Relaxed point defects in CaSbO3 (R3)

Each is one defect in a periodic cell, named by the atoms that it adds and removes. Nearby atoms may have rearranged, and its site needn't be the most stable one. Unless it was free, the lattice is the bulk crystal's, which may come from another functional.

O in place of one Ca atom (Ca11O37Sb12, charge +2), loosely relaxed in r2SCAN:
60
Lattice="-2.8174 8.1332 -5.2289 -5.6348 6.5066 5.2289 5.6348 6.5066 5.2289" pbc="T T T"
O -1.196 8.115 -3.038
Sb -2.671 11.285 -2.506
O -4.478 10.954 -1.618
O -1.648 10.097 -1.299
O -1.636 5.994 -1.047
O 0.653 8.137 -0.983
Ca -5.543 12.939 -0.769
Ca -0.111 13.003 -0.614
Ca -0.014 3.37 -0.525
Ca -2.696 8.142 -0.467
Sb -5.494 9.745 -0.066
Sb 0.046 9.815 0.03
Sb -2.88 14.825 0.163
Sb -2.807 4.877 0.252
O -6.263 11.314 0.677
O -3.859 9.658 0.932
O -6.983 13.913 0.893
O -1.162 14.458 0.9
O 1.729 9.671 1.042
O -0.629 11.379 0.966
O -3.863 13.397 0.974
O 1.622 13.454 1.042
O -1.008 8.533 1.109
O -0.509 1.712 1.216
O -3.372 6.461 1.203
O 1.498 3.582 1.27
O -1.149 4.456 1.326
O 2.346 6.412 1.358
Ca 2.908 11.587 1.606
Ca -2.813 11.471 1.832
Ca -0.03 16.286 1.823
Ca 0.008 6.503 1.889
Sb -2.919 17.823 2.737
Sb 2.739 8.235 3.037
Sb -2.804 8.224 3.108
Sb 0.02 12.984 3.092
Sb -5.605 13.176 3.084
O 0.494 4.862 3.63
O -1.672 16.5 3.574
O 0.664 14.799 3.823
O 0.927 7.811 3.892
O -4.5 17.557 3.911
O -1.562 6.891 3.995
O 3.978 6.89 3.996
O -4.69 7.706 3.995
O 1.341 11.732 4.006
O -2.249 9.821 4.231
O -4.215 11.648 4.181
O 3.268 9.769 4.344
O -1.553 12.488 4.353
Ca 0.013 9.894 4.69
Ca -2.741 14.637 4.885
Sb 5.493 6.597 5.29
Sb -2.829 11.315 5.553
O -0.87 14.948 6.165
O -0.457 8.336 6.419
O 1.55 10.158 6.505
O -1.13 10.942 6.638
Ca -0.007 13.014 7.155
O 0.462 11.387 8.933

O in place of one Ca atom (Ca11O37Sb12, charge -2), loosely relaxed in r2SCAN:
60
Lattice="-2.8174 8.1332 -5.2289 -5.6348 6.5066 5.2289 5.6348 6.5066 5.2289" pbc="T T T"
O -1.313 8.471 -2.901
Sb -2.625 11.28 -2.27
O -4.626 11.136 -1.377
O -1.758 6.284 -1.279
O -1.44 10.339 -0.768
O 0.491 8.12 -0.645
O 1.352 10.858 -0.628
Ca -2.708 8.274 -0.49
Ca -0.009 3.232 -0.428
Ca -0.123 12.715 -0.442
Ca -5.58 13.032 -0.442
Sb -5.508 9.802 -0.061
Sb -2.773 4.931 0.027
Sb 0.053 9.746 0.488
O -1.005 1.467 0.746
O -1.011 14.388 0.781
O -3.418 6.527 0.926
O -6.299 11.271 0.922
O -3.686 13.262 0.853
O -3.88 9.664 1.006
O -7.02 14.273 1.02
O -1.157 4.656 1.086
O 1.679 13.214 1.111
O 1.662 3.825 1.196
O -1.142 8.481 1.457
O 1.717 9.336 1.498
O -0.511 11.309 1.55
Ca 0.043 6.412 1.81
Ca -0.144 16.344 1.812
Ca 2.91 11.381 1.934
Ca -2.913 11.484 2.048
Sb 2.834 7.941 2.85
Sb 0.07 13.075 2.913
Sb -2.745 8.179 2.965
Sb -5.694 13.384 3.097
Sb -2.951 17.819 3.102
O 0.616 4.97 3.706
O 3.939 6.174 3.722
O 1.023 7.696 3.688
O -1.512 6.763 3.841
O 1.265 11.742 3.841
O 0.82 14.98 3.786
O -1.576 16.488 3.778
O -4.904 7.603 3.895
O -2.266 9.902 3.939
O 3.445 10.134 3.902
O -1.962 12.701 3.926
O -2.179 19.5 4.018
O -4.436 11.711 4.098
Ca 0.027 9.811 4.71
Ca -2.78 14.715 4.789
Sb 5.352 6.402 5.137
Sb 0.089 6.519 5.163
Sb -2.839 11.47 5.331
O -0.861 14.861 6.016
O -1.099 11.268 6.119
O -0.305 8.089 6.165
O 1.749 10.173 6.225
O -3.313 13.118 6.467
Ca 0.079 12.986 7.064

O in place of one Ca atom (Ca11O37Sb12, charge -4), loosely relaxed in r2SCAN:
60
Lattice="-2.8174 8.1332 -5.2289 -5.6348 6.5066 5.2289 5.6348 6.5066 5.2289" pbc="T T T"
Sb -2.194 10.949 -2.491
O -1.856 8.922 -2.124
O -2.122 6.247 -1.424
O -4.79 10.806 -1.292
O -0.735 11.052 -1.146
Ca -0.093 3.274 -0.677
Ca -5.425 12.837 -0.496
Ca -2.965 8.128 -0.286
Ca 0.047 13.062 -0.329
O 1.681 11.24 -0.236
Sb -8.37 14.598 0.016
Sb 0.188 9.88 0.197
O -0.914 8.386 0.738
O -0.592 1.607 0.831
O -1.142 4.722 0.773
O -3.558 13.156 0.826
O -6.613 14.335 0.849
O -0.987 14.688 0.841
O 1.983 6.409 0.904
O -3.564 6.36 1.047
O -6.377 11.29 0.998
O -4.05 9.575 1.116
O 1.934 13.466 1.236
O 1.767 9.306 1.382
O -0.567 11.16 1.477
Ca -0.097 6.42 1.842
Ca 2.837 11.459 1.855
Ca -2.955 11.382 2.017
Ca 0.145 16.316 1.959
Sb -6.14 14.003 2.844
Sb 2.52 8.23 2.923
Sb -0.035 12.933 3.011
Sb -2.735 8.115 3.109
Sb -2.918 17.801 3.288
O 0.848 5.417 3.724
O 0.693 8.106 3.702
O 3.289 9.985 3.739
O -1.619 6.619 3.838
O 4.32 6.392 3.902
O -4.569 7.724 3.859
O -4.272 11.35 3.904
O -1.843 12.566 3.89
O -4.746 15.292 3.94
O -1.658 16.366 3.877
O -1.976 19.486 3.899
O 1.067 11.546 3.973
O -2.175 9.742 4.144
O 0.49 14.647 4.071
Ca -2.784 14.515 4.755
Ca -0.072 9.768 5.095
Sb 0.098 6.535 5.16
Sb 2.759 11.413 5.182
Sb -2.93 11.31 5.3
Sb -0.064 16.24 5.302
O -0.618 7.929 6.214
O 1.914 9.994 6.209
O -3.97 9.965 6.347
O -1.292 11.308 6.301
O -1.082 14.901 6.305
Ca -0.051 12.998 7.195

O in place of one Ca atom (Ca11O37Sb12, charge +1, atomic moments summing to 0.9 μB), loosely relaxed in r2SCAN:
60
Lattice="-2.8174 8.1332 -5.2289 -5.6348 6.5066 5.2289 5.6348 6.5066 5.2289" pbc="T T T"
O -1.146 8.265 -3.054
Sb -2.599 11.342 -2.304
O -4.542 11.002 -1.443
O -1.769 6.104 -1.199
O -1.558 10.188 -1.045
O 0.585 8.122 -0.879
Ca -5.555 12.972 -0.652
Ca -0.048 12.912 -0.533
Ca -0.029 3.3 -0.411
Ca -2.713 8.192 -0.434
Sb -5.497 9.779 -0.023
Sb -2.791 14.747 0.111
Sb -2.865 4.906 0.163
Sb 0.061 9.794 0.175
O -6.293 11.321 0.785
O -6.913 14.085 0.869
O -1.066 14.479 0.894
O -0.688 1.531 0.952
O -3.488 6.503 1.049
O -3.88 9.65 1.029
O 1.726 13.258 0.97
O -3.779 13.369 1.009
O 1.755 9.586 1.124
O -1.24 4.605 1.222
O -1.019 8.521 1.243
O -0.551 11.362 1.194
O 1.522 3.728 1.332
Ca 2.926 11.477 1.842
Ca 0.04 6.489 1.869
Ca 0.013 16.332 1.859
Ca -2.839 11.451 2.016
Sb -2.921 17.804 2.695
Sb 2.792 8.155 2.983
Sb 0.029 13.024 3.031
Sb -2.81 8.174 3.063
Sb -5.66 13.234 3.08
O -1.676 16.524 3.57
O 0.551 4.981 3.784
O 3.967 6.655 3.837
O 0.698 14.847 3.846
O -4.729 7.659 3.896
O 0.98 7.792 3.855
O 1.262 11.683 3.933
O -4.466 17.511 3.9
O -1.521 6.877 4.007
O -2.304 9.845 4.135
O 3.28 9.874 4.169
O -4.293 11.673 4.171
O -1.629 12.512 4.231
Ca -0.017 9.82 4.634
Ca -2.75 14.669 4.793
Sb 5.473 6.474 5.167
Sb -2.838 11.349 5.508
O -0.914 14.95 6.122
O -0.405 8.284 6.396
O 1.546 10.148 6.433
O -3.265 12.988 6.514
O -1.12 10.921 6.565
Ca -0.027 13.015 7.095
O 0.512 11.377 8.881

O in place of one Sb atom (Ca12O37Sb11, charge +1), loosely relaxed in r2SCAN:
60
Lattice="-2.8174 8.1332 -5.2289 -5.6348 6.5066 5.2289 5.6348 6.5066 5.2289" pbc="T T T"
O -3.27 10.101 -3.619
O -1.538 8.038 -2.746
Sb -2.895 11.493 -2.362
O -4.63 11.102 -1.427
O -1.578 10.309 -1.317
O -1.769 5.951 -1.033
Ca -2.795 8.117 -0.632
Ca -5.922 13.045 -0.557
Ca 0.29 13.194 -0.601
Ca 0.036 2.902 -0.394
Sb 0.051 9.925 -0.05
Sb -2.846 14.637 0.073
Sb -2.796 4.828 0.294
O -0.896 8.484 0.799
O -3.934 9.534 0.834
O 1.772 9.861 0.768
O -6.366 11.204 0.759
O -3.943 13.387 1.03
O -1.153 14.317 0.983
O -3.507 6.404 1.102
O -0.678 11.428 1.172
O 1.584 3.627 1.401
O -7.093 13.516 1.407
O -1.174 4.642 1.475
O 1.335 13.318 1.452
Ca 2.872 11.604 1.829
Ca 0.157 16.11 1.788
Ca 0.021 6.625 1.869
Ca -3.008 11.419 1.91
Ca -5.763 16.277 1.929
Sb -2.802 17.75 2.614
Sb 0 12.888 2.738
Sb -2.75 8.191 3.008
Sb 2.724 8.295 3
Sb -5.724 13.133 3.13
O -1.627 16.412 3.489
O -1.709 12.637 3.61
O -4.595 17.622 3.562
O 0.533 5.032 3.748
O 0.503 14.691 3.702
O 3.897 7.035 3.801
O -4.4 7.744 3.844
O 1.146 11.627 3.764
O -4.936 14.957 3.83
O 0.908 7.754 3.942
O -1.647 6.829 4.117
O -4.322 11.45 4.142
O -2.27 9.808 4.22
O 3.347 9.762 4.393
Ca -0.025 9.844 4.622
Ca -2.764 14.639 4.672
Sb 0.016 16.192 5.125
Sb -2.911 11.281 5.494
O -0.989 14.862 6.122
O -3.378 12.99 6.294
O -0.585 8.235 6.421
O 1.572 9.969 6.385
O -1.138 11.032 6.401
Ca -0.027 13.07 7.407
O 0.491 11.206 8.75

O in place of one Sb atom (Ca12O37Sb11, charge +3), loosely relaxed in r2SCAN:
60
Lattice="-2.8174 8.1332 -5.2289 -5.6348 6.5066 5.2289 5.6348 6.5066 5.2289" pbc="T T T"
Sb -2.81 8.257 -4.958
Sb -2.889 11.398 -2.535
O -1.718 10.088 -1.627
O -4.641 10.99 -1.587
O -1.721 5.966 -1.158
Ca 0.037 13.063 -0.785
Ca -5.73 13.115 -0.617
Ca -2.837 8.03 -0.467
Sb 0.102 9.802 -0.04
Sb -2.867 14.388 0.26
O -6.411 11.358 0.732
O -1.066 14.419 0.745
O -0.516 11.41 0.752
O -1.131 8.682 0.919
O -4.215 9.32 0.883
O 1.773 9.499 1.027
O 1.652 13.46 0.978
O -1.061 4.38 1.234
O -3.2 6.261 1.152
O -6.849 14.218 1.242
O -0.532 1.774 1.259
O -3.721 13.076 1.345
O 1.649 3.63 1.351
O -3.284 16.258 1.405
O 2.273 6.606 1.572
Ca -2.647 10.789 1.641
Ca 0.009 16.083 1.846
Ca -5.687 16.189 1.826
Ca 2.829 11.52 1.853
Ca -0.451 6.761 2.134
Sb 2.889 8.187 2.746
Sb -2.809 17.767 2.685
Sb -5.535 12.918 3.135
Sb -0.201 12.823 3.339
O 1.136 8.003 3.508
O -3.231 9.669 3.508
O 0.382 4.901 3.741
O -1.634 16.35 3.672
O -4.498 17.413 3.749
O 3.998 6.962 3.808
O 3.44 9.861 3.834
O -5.131 14.797 3.825
O 0.431 14.658 3.904
O 1.233 11.573 4.002
O -4.642 7.516 4.156
O -2.165 10.422 4.173
O -1.404 6.944 4.362
Ca -5.338 9.741 4.522
O -4.29 12.109 4.535
Ca -0.074 9.497 4.655
Ca -2.918 14.578 4.711
O -1.406 12.821 4.935
Sb -0.138 16.277 5.141
Sb 2.843 11.216 5.343
Sb -2.774 11.547 5.763
O 1.643 9.873 6.312
O -1.317 15.084 6.563
O -1.127 10.857 6.717
Ca 0.317 13.171 7.317
O 0.623 11.213 8.815

O in place of one Sb atom (Ca12O37Sb11, charge -1), loosely relaxed in r2SCAN:
60
Lattice="-2.8174 8.1332 -5.2289 -5.6348 6.5066 5.2289 5.6348 6.5066 5.2289" pbc="T T T"
O -3.409 10.077 -3.659
O -1.445 8.159 -2.792
Sb -2.894 11.475 -2.436
O -4.612 11.116 -1.443
O -1.682 10.305 -1.319
O 0.804 11.365 -1.335
O -1.757 6.085 -1.102
Ca -2.806 8.183 -0.709
Ca -0.023 2.75 -0.471
Ca -5.844 12.991 -0.526
Ca 0.339 13.42 -0.487
Sb -2.877 14.537 -0.054
Sb 0.047 10.035 -0.015
Sb -2.726 4.849 0.201
O -0.874 8.505 0.696
O -3.938 9.459 0.833
O 1.789 9.941 0.805
O -3.901 13.176 0.845
O -3.448 6.415 1.05
O -6.252 11.207 0.958
O -1.196 14.347 0.969
O 1.542 3.555 1.317
O -1.06 4.635 1.294
O -0.734 11.397 1.322
O 1.335 13.249 1.548
O -6.961 13.499 1.495
Ca -0.028 6.643 1.847
Ca -3.058 11.346 1.895
Ca 0.037 16.14 1.937
Ca 2.928 11.596 1.952
Ca -5.611 16.415 1.952
Sb -0.037 12.811 2.808
Sb 2.718 8.338 2.939
Sb -2.688 8.152 2.982
Sb -2.882 17.797 3.012
Sb -5.664 13.252 3.168
O -1.805 12.646 3.613
O 0.605 5.018 3.651
O -1.607 6.591 3.787
O 3.982 7.193 3.828
O -4.327 7.67 3.825
O 1.096 11.563 3.838
O 0.456 14.592 3.768
O -4.837 15.198 3.798
O -1.498 16.442 3.834
O 0.933 7.733 3.887
O 3.43 9.976 4.02
O -4.366 11.174 3.962
O -2.202 9.735 4.24
Ca -2.776 14.637 4.747
Ca -0.014 9.761 4.93
Sb -0.021 16.17 5.229
Sb -3.002 11.253 5.355
O -3.634 12.952 6.041
O -0.81 7.906 6.097
O -1.004 14.834 6.25
O 1.839 9.995 6.306
O -1.317 11.224 6.337
Ca 0.023 13.029 7.406
O 0.457 11.307 9.03

O in place of one Sb atom (Ca12O37Sb11, charge -3), loosely relaxed in r2SCAN:
60
Lattice="-2.8174 8.1332 -5.2289 -5.6348 6.5066 5.2289 5.6348 6.5066 5.2289" pbc="T T T"
Sb -2.805 11.372 -2.252
O -1.556 9.83 -1.476
O -4.682 11.024 -1.414
O 0.818 11.174 -1.419
O -1.827 6.049 -1.348
O -2.141 13.014 -1.147
Ca -5.76 13.021 -0.519
Ca -2.766 8.028 -0.442
Sb -0.009 9.738 -0.101
Ca -0.1 12.928 -0.134
Sb -2.685 4.826 0.045
Sb -2.924 14.497 0.117
Sb 2.678 14.686 0.097
O -0.845 8.249 0.763
O -3.934 9.506 0.807
O 1.675 9.78 0.862
O -6.83 14.466 0.916
O -1 4.653 0.999
O -3.338 6.355 1.021
O -0.87 11.095 0.961
O -6.277 11.299 0.982
O 1.841 13.255 1.128
O -0.675 1.585 1.184
O 2.086 6.536 1.241
O -3.888 13.151 1.237
O -1.297 14.448 1.159
Ca -5.718 16.257 1.738
Ca -0.054 16.226 1.923
Ca -2.881 10.995 2.044
Ca 2.916 11.374 1.97
Ca -0.232 6.561 2.068
Sb -5.449 13.094 2.938
Sb -3.002 18.005 2.939
Sb 2.818 8.04 3.137
Sb -0.018 12.941 3.133
O -3.084 9.361 3.707
O -4.824 14.918 3.713
O 0.669 14.684 3.829
O -5.19 7.704 3.899
O 0.979 7.762 3.926
O 3.496 9.877 3.948
O -1.514 16.42 3.888
O -1.469 6.389 3.983
O 1.234 11.556 3.951
O -4.231 11.873 4.005
O -2.024 10.305 4.095
O 3.655 6.678 4.311
O -1.611 12.846 4.379
Ca -5.368 9.78 4.69
Ca 0.056 9.672 4.873
Ca -2.787 14.744 4.917
Sb 0.004 16.272 5.195
Sb -2.732 11.576 5.532
O -0.785 7.996 6.184
O 1.896 9.99 6.224
O -0.917 14.94 6.241
O -3.74 10.145 6.338
O -1.064 11.257 6.585
Ca 0.303 13.226 7.155
O 0.427 11.514 9.13

O in place of one Sb atom (Ca12O37Sb11, charge -2, atomic moments summing to 0.9 μB), loosely relaxed in r2SCAN:
60
Lattice="-2.8174 8.1332 -5.2289 -5.6348 6.5066 5.2289 5.6348 6.5066 5.2289" pbc="T T T"
O -1.418 8.152 -2.803
Sb -2.879 11.489 -2.48
O -1.657 10.307 -1.388
O -4.573 11.134 -1.448
O 0.831 11.39 -1.345
O -1.751 6.067 -1.115
Ca -2.757 8.198 -0.715
Ca -0.02 2.785 -0.483
Ca -5.814 12.955 -0.515
Ca 0.316 13.378 -0.403
Sb 0.059 10.037 -0.048
Sb -2.77 4.835 0.171
O -0.831 8.458 0.608
O 1.784 9.958 0.824
O -3.868 13.182 0.845
O 1.938 6.467 0.866
O -3.869 9.488 0.873
O -1.217 14.474 0.876
O -3.462 6.406 1.045
O -6.207 11.181 0.974
O -0.748 11.376 1.214
O 1.527 3.592 1.284
O -1.097 4.622 1.279
O -0.589 1.945 1.545
O -6.901 13.47 1.518
O 1.393 13.224 1.608
Ca -0.09 6.633 1.825
Ca -3.027 11.375 1.92
Ca 0.049 16.155 1.947
Ca -5.627 16.459 1.934
Ca 2.973 11.574 1.958
Sb 2.684 8.301 2.95
Sb 0.018 12.816 2.912
Sb -2.703 8.154 2.952
Sb -2.868 17.759 3.02
Sb -5.629 13.249 3.21
O 0.598 5.034 3.63
O -1.648 6.557 3.777
O 3.921 7.12 3.831
O -4.359 7.696 3.775
O 0.844 7.792 3.814
O 0.583 14.71 3.832
O -4.778 15.261 3.763
O 1.2 11.527 3.919
O -2.05 12.549 3.852
O -1.478 16.426 3.865
O 3.433 9.933 4.028
O -4.466 11.178 3.97
O -2.251 9.747 4.186
Ca -2.784 14.662 4.828
Ca -0.068 9.763 4.946
Sb -0.088 6.425 5.13
Sb 0.045 16.148 5.243
Sb -3.001 11.339 5.287
O -0.881 7.913 6.039
O -0.939 14.803 6.246
O 1.821 9.971 6.303
O -1.347 11.2 6.345
Ca -0.006 12.986 7.429
O 0.503 11.27 9.027
